Relaxed structures: Tc3Co on amorphous SiO2

The learned potential PET-MAD made the oxide and the electrode by melting and quenching. DFT then relaxed the atoms toward forces of 0.1 eV/Å.

A periodic stack of oxide and electrode (Co23O68Si34Tc67), relaxed in r2SCAN:
192
Lattice="10.5 0 0 0 10.5 0 0 0 25.1179" pbc="T T T"
O 5.402 3.829 0.021
O 8.198 3.045 0.58
Si 5.872 5.263 0.573
Si 3.113 6.336 0.611
O 4.685 10.09 0.678
O 2.246 4.962 0.808
O 7.241 10.292 0.823
Si 3.366 0.556 0.896
Si 10.096 7.544 1.042
O 4.597 6.036 1.126
O 8.475 7.588 1.123
O 2.103 10.077 1.135
O 10.44 5.97 1.16
O 0.164 3.277 1.365
Si 0.864 4.739 1.635
O 2.54 7.477 1.566
O 7.048 5.308 1.683
Si 9.179 2.753 1.83
O 3.423 1.63 2.125
Si 1.902 8.834 2.139
O 9.036 1.161 2.23
Si 7.703 6.68 2.218
O 0.308 8.468 2.187
Si 7.556 0.417 2.299
O 6.575 1.665 2.619
O 6.476 7.517 2.823
O 8.702 3.706 3.045
O 1.054 4.8 3.241
O 8.846 6.449 3.347
O 4.894 3.511 3.401
O 2.681 9.288 3.476
O 7.312 9.858 3.53
Si 3.696 2.349 3.574
Si 6.007 2.398 3.946
Si 6.563 8.497 4.098
O 2.333 2.818 4.323
O 4.754 1.452 4.513
Si 1.154 3.927 4.607
O 5.035 8.603 4.617
Si 8.658 3.679 4.661
O 2.615 7.09 4.756
Si 3.388 8.559 4.758
O 7.268 2.807 4.925
Si 8.799 6.666 4.944
O 10.202 3.222 5.004
O 7.616 7.782 5.18
O 8.393 5.125 5.45
O 10.27 7.073 5.55
O 1.471 4.998 5.78
Si 1.504 6.644 5.92
O 2.995 9.311 6.113
Tc 2.208 8.345 7.617
Tc 10.284 8.031 7.742
Tc 7.509 0.427 7.833
Tc 7.758 5.064 7.966
Co 7.962 2.76 8.445
Co 5.503 5.2 8.567
Tc 3.551 1.411 8.81
Tc 3.871 7.004 8.827
Tc 5.603 9.588 8.842
Tc 0.928 10.49 8.856
Tc 1.179 6.028 9.036
Tc 6.567 7.416 9.043
Tc 8.845 9.454 9.174
Tc 9.851 1.81 9.34
Co 1.559 2.649 9.334
Tc 5.446 2.732 9.252
Tc 3.231 4.576 9.334
Tc 9.031 6.564 9.352
Co 3.311 9.537 9.468
Co 9.854 4.226 9.7
Tc 7.117 0.952 10.102
Tc 1.026 8.317 10.165
Tc 7.283 4.35 10.299
Co 4.774 0.427 10.829
Co 2.753 6.653 10.933
Co 4.9 7.767 10.857
Tc 2.109 0.71 10.971
Co 6.797 9.238 11.01
Tc 3.57 2.718 11.14
Tc 4.944 5.13 11.125
Tc 10.037 0.29 11.338
Co 8.535 2.345 11.397
Tc 0.271 6.015 11.382
Tc 7.151 6.777 11.4
Tc 9.124 8.389 11.545
Tc 0.612 3.06 11.564
Co 6.046 2.439 11.692
Tc 3.051 9.007 11.853
Tc 8.867 4.551 12.192
Co 2.503 4.698 12.228
Co 0.712 8.501 12.598
Tc 7.484 0.534 12.793
Co 5.29 9.31 12.84
Tc 4.243 6.668 13.084
Tc 4.383 1.099 13.155
Tc 4.592 3.786 13.314
Tc 1.442 0.133 13.39
Tc 6.794 5.388 13.459
Tc 9.769 2.01 13.555
Tc 2.131 2.52 13.647
Co 0.49 4.615 13.565
Tc 1.783 6.763 13.553
Tc 9.438 6.762 13.572
Tc 7.447 8.454 13.588
Co 9.632 9.858 13.692
Tc 6.96 2.657 14.075
Co 3.308 8.87 14.245
Tc 8.803 4.298 14.771
Tc 2.615 4.643 14.936
Tc 5.481 7.819 15.022
Tc 5.729 10.368 15.178
Tc 3.23 0.475 15.316
Tc 0.999 8.84 15.324
Tc 8.203 0.136 15.442
Tc 5.129 5.183 15.41
Co 4.969 2.371 15.513
Co 9.1 8.336 15.488
Co 0.484 3.462 15.587
Tc 0.443 0.901 15.733
Co 0.437 6.342 15.687
Tc 7.671 6.442 15.712
Tc 3.022 6.987 15.845
Tc 8.997 2.322 16.497
Tc 2.545 2.56 16.604
Tc 6.872 3.926 16.764
Co 4.198 9.062 16.841
Tc 6.704 1.481 17.118
Tc 7.123 8.706 17.149
Tc 9.495 4.799 17.184
Tc 5.279 6.843 17.345
Tc 9.758 9.833 17.306
Tc 4.313 4.075 17.373
Tc 1.613 4.957 17.352
Tc 1.99 10.261 17.401
Tc 4.271 1.067 17.53
Tc 9.511 7.327 17.634
Tc 1.424 7.888 17.679
Co 0.543 2.637 17.823
Tc 7.396 5.95 18.283
Tc 3.193 6.322 18.521
O 6.254 1.034 18.989
Si 6.592 8.683 19.661
O 8.539 2.063 19.817
O 0.936 2.229 19.887
O 6.165 7.029 19.966
Si 6.976 1.798 20.207
O 3.655 2.809 20.237
O 6.254 3.225 20.477
O 0.759 5.906 20.527
Si 9.91 2.276 20.603
O 5.401 9.466 20.651
Si 2.256 2.371 20.924
O 4.607 5.192 20.965
O 7.66 8.977 21
Si 4.817 3.583 21.09
O 9.82 3.74 21.332
Si 5.68 6.353 21.37
O 6.861 0.955 21.597
O 10.056 1.022 21.586
Si 0.603 4.675 21.649
O 2.493 7.462 21.727
O 1.835 3.649 21.839
Si 0.968 6.981 21.778
Si 6.522 9.87 21.808
O 2.572 1.094 21.854
O 7.015 5.694 21.998
O 0.016 8.24 22.061
O 4.968 7.393 22.38
O 4.694 3.145 22.648
O 0.654 5.764 22.87
Si 3.508 7.838 22.932
Si 10.02 0.748 23.163
O 3.291 9.423 23.232
Si 2.507 0.351 23.301
O 7.197 3.126 23.274
O 8.379 7.443 23.343
Si 7.724 5.997 23.428
Si 9.599 8.461 23.395
O 6.231 9.643 23.429
O 9.041 9.992 23.454
O 0.944 0.192 23.641
O 9.65 2.184 23.809
Si 5.718 2.882 23.871
O 8.836 4.883 23.875
Si 8.534 3.306 24.146
O 3.158 6.914 24.212
O 5.753 1.416 24.445
O 3.092 1.23 24.542
O 6.49 6.085 24.45
O 0.003 8.131 24.705
Si 6.008 10.407 24.873

A periodic stack of oxide and electrode (Co23O68Si34Tc67), relaxed in r2SCAN:
192
Lattice="10.5 0 0 0 10.5 0 0 0 27.2463" pbc="T T T"
Si 2.507 8.394 0.252
O 5.723 3.018 0.388
O 8.439 3.748 0.409
Si 4.252 3.73 0.489
O 4.494 5.317 0.507
Si 9.858 4.535 0.644
O 6.265 9.905 0.87
O 0.606 3.559 0.985
Si 5.004 6.769 0.962
O 3.713 7.733 1.114
Si 7.158 3.088 1.183
O 1.542 9.181 1.278
O 7.59 1.585 1.588
O 1.519 1.27 1.745
O 3.273 3.294 1.715
Si 1.711 2.857 1.93
O 9.611 5.546 1.891
Si 6.959 0.181 2.101
O 5.915 6.544 2.295
Si 1.424 10.307 2.423
O 6.808 3.985 2.481
O 8.07 9.709 2.732
O 5.817 0.51 3.191
Si 6.492 5.358 3.252
O 0.057 10.132 3.256
Si 9.43 6.103 3.401
O 9.661 7.689 3.398
O 1.394 3.284 3.451
O 2.658 10.182 3.471
Si 9.281 9.231 3.693
O 7.901 5.813 3.922
O 3.555 7.132 4.028
O 5.267 5.013 4.296
O 0.076 5.417 4.34
Si 1.163 4.273 4.69
Si 5.626 0.141 4.753
Si 3.956 5.765 4.85
O 5.396 9.007 4.866
Si 2.808 0.058 5.038
O 2.642 4.87 5.129
O 4.224 0.826 5.241
Si 4.103 8.13 5.223
O 8.877 9.365 5.25
O 1.534 0.882 5.512
O 6.905 0.578 5.589
O 2.958 9.109 5.818
O 0.568 3.328 5.867
O 9.373 1.246 5.963
O 4.503 6.758 6.124
Si 0.365 1.74 6.213
Si 8.288 0.011 6.338
O 0.659 1.684 7.808
Tc 5.381 6.601 8.137
Tc 9.527 8.205 8.395
Tc 3.067 4.664 8.471
Co 9.282 5.749 8.5
Tc 0.109 3.66 8.562
Tc 7.561 9.926 8.702
Co 6.521 1.865 8.927
Tc 1.063 6.038 9.004
Tc 3.297 9.776 9.119
Tc 2.275 2.006 9.155
Tc 5.998 4.538 9.204
Tc 3.449 7.167 9.261
Tc 0.08 0.335 9.39
Tc 8.307 3.386 9.351
Co 4.465 2.739 9.456
Tc 7.528 6.979 9.451
Tc 1.145 8.602 9.789
Tc 5.63 8.722 9.759
Tc 8.101 0.909 10.503
Tc 4.753 0.663 10.624
Tc 9.178 8.952 10.647
Tc 3.35 4.73 10.729
Tc 10.054 5.026 10.787
Tc 0.696 2.72 10.889
Co 5.158 6.45 10.988
Tc 2.15 0.301 11.089
Tc 7.564 5.217 11.229
Tc 6.205 2.858 11.349
Tc 3.435 8.309 11.512
Tc 1.307 6.712 11.576
Co 3.398 2.565 11.68
Co 8.637 3.094 11.684
Co 10.144 0.771 11.798
Co 7.149 7.81 11.806
Tc 6.455 10.051 11.986
Co 1.498 4.295 12.472
Tc 0.638 9.153 12.472
Tc 9.411 7.082 12.576
Co 3.286 6.023 12.814
Tc 5.115 4.528 12.946
Co 8.73 9.535 13.11
Co 10.287 2.61 13.204
Co 9.398 4.694 13.248
Tc 3.878 10.107 13.155
Tc 7.952 1.361 13.324
Tc 1.927 1.486 13.316
Tc 5.24 1.838 13.439
Co 7.162 5.937 13.356
Tc 5.216 7.613 13.38
Tc 2.322 7.864 13.943
Co 0.789 6.026 14.005
Tc 7.215 3.705 14.136
Tc 3.108 3.512 14.211
Co 6.113 10.079 14.396
Tc 10.231 0.522 14.457
Tc 7.636 7.936 14.505
Tc 10.344 8.228 14.823
Co 0.702 3.983 14.866
Tc 1.978 10.04 15.104
Co 9.176 2.881 15.174
Tc 8.903 5.842 15.329
Tc 3.355 6.008 15.403
Tc 4.366 8.775 15.44
Tc 5.876 6.116 15.483
Co 8.309 10.034 15.509
Tc 4.02 1.085 15.601
Tc 5.128 3.59 15.72
Tc 6.808 1.502 15.832
Tc 1.495 1.945 16.057
Tc 0.582 6.045 16.532
Co 6.474 8.665 16.612
Tc 2.418 4.198 16.767
Tc 2.035 8.013 16.801
Co 8.786 8.124 16.827
Tc 7.614 4.121 16.914
Tc 9.322 1.415 16.964
Tc 0.025 9.727 17.017
Co 10.42 3.709 17.12
Tc 4.367 7.541 17.533
Tc 5.197 0.082 17.571
Tc 7.163 6.514 17.597
Tc 2.655 10.335 17.559
Tc 5.04 5.071 17.695
Tc 3.737 2.413 17.838
Tc 7.736 10.336 17.822
Tc 6.157 2.398 18.068
Tc 1.032 1.541 18.328
Tc 9.289 5.487 18.256
Co 0.167 7.722 18.292
Tc 8.728 2.85 18.801
O 9.874 8.029 20.048
O 0.335 1.877 20.37
O 9.766 5.423 20.53
Si 10.05 3.668 20.698
Si 9.379 6.84 21.169
Si 10.443 8.965 21.307
O 1.221 9.962 21.26
O 8.656 3.126 21.428
Si 1.045 1.081 21.602
O 7.823 6.896 21.595
O 9.148 9.877 21.649
O 2.368 1.978 21.938
O 0.574 3.863 22.004
O 6.076 3.092 22.103
O 10.347 7.614 22.28
O 2.767 7.41 22.357
O 5.526 8.032 22.537
Si 7.608 2.691 22.554
O 2.878 4.78 22.597
Si 1.98 3.413 22.668
Si 6.783 7.04 22.845
O 0.052 1.115 22.915
Si 9.162 0.268 23.006
O 7.837 1.163 22.991
O 6.063 5.626 23.132
Si 4.049 8.007 23.217
Si 5.987 4.06 23.447
Si 2.624 6.149 23.443
O 3.696 9.453 23.826
O 7.509 3.61 23.925
O 7.638 7.596 24.096
O 2.146 2.996 24.235
O 3.886 6.771 24.326
O 9.183 9.803 24.274
O 4.773 3.584 24.369
O 1.347 5.982 24.428
Si 3.543 2.737 25.014
Si 8.694 8.444 24.99
O 3.891 1.172 25.142
O 9.992 7.587 25.332
Si 4.04 10.081 25.28
O 5.562 9.658 25.625
Si 0.595 6.517 25.78
O 7.971 8.899 26.358
O 3.063 9.468 26.415
O 3.341 3.348 26.474
O 10.314 5.33 26.557
O 1.672 7.224 26.759
Si 6.432 8.983 26.812
O 5.944 7.464 27.094

A periodic stack of oxide and electrode (Co23O68Si34Tc67), relaxed in r2SCAN:
192
Lattice="10.5 0 0 0 10.5 0 0 0 27.7441" pbc="T T T"
O 3.682 1.336 0.107
O 6.726 8.28 0.556
Si 8.165 7.53 0.804
Si 5.266 8.725 1.087
O 1.619 0.205 1.164
O 9.017 8.677 1.524
Si 4.291 1.185 1.595
O 8.451 6.194 1.738
O 5.086 10.271 1.676
O 4.947 2.608 2.147
O 5.076 7.599 2.209
O 10.009 0.35 2.371
O 0.563 5.978 2.447
O 2.71 4.266 2.484
Si 1.108 0.643 2.672
O 3.014 1.494 2.701
Si 9.035 9.671 2.773
Si 9.501 5.635 2.875
Si 3.606 3.037 3.045
O 9.462 4.026 3.124
Si 1.93 5.528 3.208
O 7.585 10.281 3.251
O 0.725 2.085 3.426
O 3.004 6.716 3.42
Si 4.521 7.23 3.638
O 1.665 10.003 3.723
Si 9.887 2.771 4.077
O 9.623 8.912 4.073
O 8.496 1.972 4.345
O 9.095 6.278 4.304
O 5.468 6.151 4.415
O 4.663 8.57 4.535
Si 7.531 0.687 4.619
O 3.854 3.332 4.601
O 1.478 5.106 4.683
O 5.972 1.057 4.985
Si 1.953 9.985 5.321
O 3.109 0.661 5.469
O 10.455 3.178 5.576
Si 9.545 9.324 5.639
O 8.269 10.334 5.809
Si 8.998 6.403 5.916
Si 4.666 0.86 5.983
Si 0.86 4.458 6.017
Si 5.821 6.018 6.006
O 0.467 10.056 6.021
Si 4.305 8.621 6.122
O 2.675 8.693 6.053
Si 3.877 3.608 6.208
O 7.423 5.987 6.276
O 9.251 7.929 6.407
O 4.99 4.734 6.524
O 10.227 5.516 6.563
O 2.337 3.995 6.749
O 4.973 9.957 6.749
O 4.502 2.236 6.846
O 5.022 7.287 6.775
Tc 9.926 2.966 8.729
Tc 4.448 6.935 9.065
Tc 2.33 3.827 9.21
Tc 2.746 1.162 9.322
Tc 5.924 2.177 9.59
Tc 8.174 4.44 9.596
Co 7.467 0.301 9.659
Tc 10.097 0.177 9.831
Tc 2.732 9.186 9.899
Tc 0.145 5.031 9.99
Tc 5.024 10.275 9.973
Co 6.412 5.954 10.14
Tc 2.185 6.611 10.219
Tc 6.783 8.329 10.169
Tc 4.21 4.917 10.522
Co 8.749 6.928 10.477
Tc 0.221 8.311 10.502
Tc 0.852 2.376 10.574
Tc 8.533 2.192 10.741
Tc 3.87 2.072 11.215
Tc 4.554 7.645 11.364
Tc 6.262 3.592 11.535
Tc 8.518 9.546 11.484
Tc 1.561 0.139 11.583
Co 1.999 4.327 11.6
Tc 6.463 0.968 12.012
Tc 8.372 4.996 11.989
Co 2.165 8.276 12.151
Tc 0.396 6.291 12.256
Tc 4.089 10.091 12.257
Co 10.313 3.675 12.411
Co 6.327 8.953 12.488
Tc 9.87 0.918 12.657
Tc 5.935 6.049 12.755
Tc 8.361 7.271 12.895
Co 10.433 8.94 12.93
Co 1.931 2.147 13.067
Tc 4.085 3.96 13.094
Tc 2.993 6.173 13.077
Co 8.183 2.798 13.155
Co 8.263 9.665 13.924
Tc 4.13 1.647 13.999
Co 2.196 10.197 13.998
Tc 1.669 4.334 14.135
Tc 3.95 8.275 14.074
Tc 6.261 3.332 14.292
Co 6.059 10.496 14.332
Tc 10.259 2.508 14.503
Tc 9.884 5.421 14.459
Tc 1.115 7.527 14.467
Tc 6.447 8.048 14.689
Co 7.502 5.593 14.799
Tc 4.891 5.784 15.006
Tc 8.19 1.105 15.176
Tc 0.034 10.129 15.246
Tc 9.095 7.841 15.372
Tc 2.014 1.714 15.678
Tc 4.054 10.406 15.74
Tc 3.608 3.647 16.027
Tc 2.522 6.132 15.989
Tc 8.578 3.704 16.085
Co 2.376 8.786 16.09
Tc 5.76 1.814 16.195
Co 0.797 4.084 16.324
Co 6.189 4.304 16.504
Co 4.669 7.951 16.523
Co 10.174 1.699 16.769
Co 9.4 5.871 16.94
Tc 6.812 6.778 16.86
Tc 6.609 9.676 16.963
Tc 0.489 7.835 17.233
Tc 9.166 10.032 17.396
Tc 1.416 0.012 17.624
Tc 7.914 1.694 17.825
Tc 4.6 5.829 17.799
Tc 3.737 1.562 17.864
Co 2.788 7.543 18.094
Tc 3.956 9.647 18.095
Tc 1.499 2.578 18.191
Tc 1.638 5.264 18.182
Tc 8.619 7.791 18.242
Tc 9.67 3.771 18.42
Tc 5.758 3.106 18.534
Co 3.553 3.937 18.607
Tc 7.584 5.087 18.559
Co 5.508 7.891 18.789
Tc 5.968 0.472 18.976
Tc 10.086 1.256 19.188
Tc 10.354 6.207 19.299
Tc 7.745 3.041 19.909
Si 9.254 8.7 20.391
O 9.754 10.328 20.819
O 6.339 10.433 20.792
O 5.489 7.894 21.002
O 0.117 7.942 21.087
O 4.004 5.566 21.604
O 1.404 5.832 21.589
O 8.077 8.514 21.551
Si 6.562 9.078 21.594
O 2.864 7.97 21.684
Si 4.289 7.165 21.86
O 10.483 1.975 21.993
Si 1.346 7.423 21.982
Si 9.921 0.478 22.291
O 2.178 3.455 22.263
Si 2.634 5.006 22.29
Si 0.793 2.994 22.978
O 6.224 9.309 23.169
O 8.623 0.421 23.308
O 10.358 4.265 23.414
O 4.762 7.229 23.417
O 0.323 10.091 23.352
O 1.107 7.48 23.597
O 2.715 5.455 23.866
Si 5.62 8.303 24.264
O 1.104 2.196 24.351
Si 9.56 10.123 24.441
Si 1.844 6.54 24.71
O 8.79 5.884 24.836
Si 10.015 4.816 24.922
O 9.114 8.668 24.951
O 6.77 7.551 25.127
O 4.633 9.117 25.253
O 0.752 5.673 25.537
Si 8.333 7.324 25.469
O 9.83 0.684 25.647
Si 0.213 2.063 25.705
O 9.833 3.445 25.82
O 2.666 7.438 25.768
Si 3.437 8.764 26.279
O 2.392 10.001 26.445
O 1.249 1.887 26.927
O 8.637 7.178 27.051
Si 2.202 0.719 27.503
O 4.122 8.509 27.723
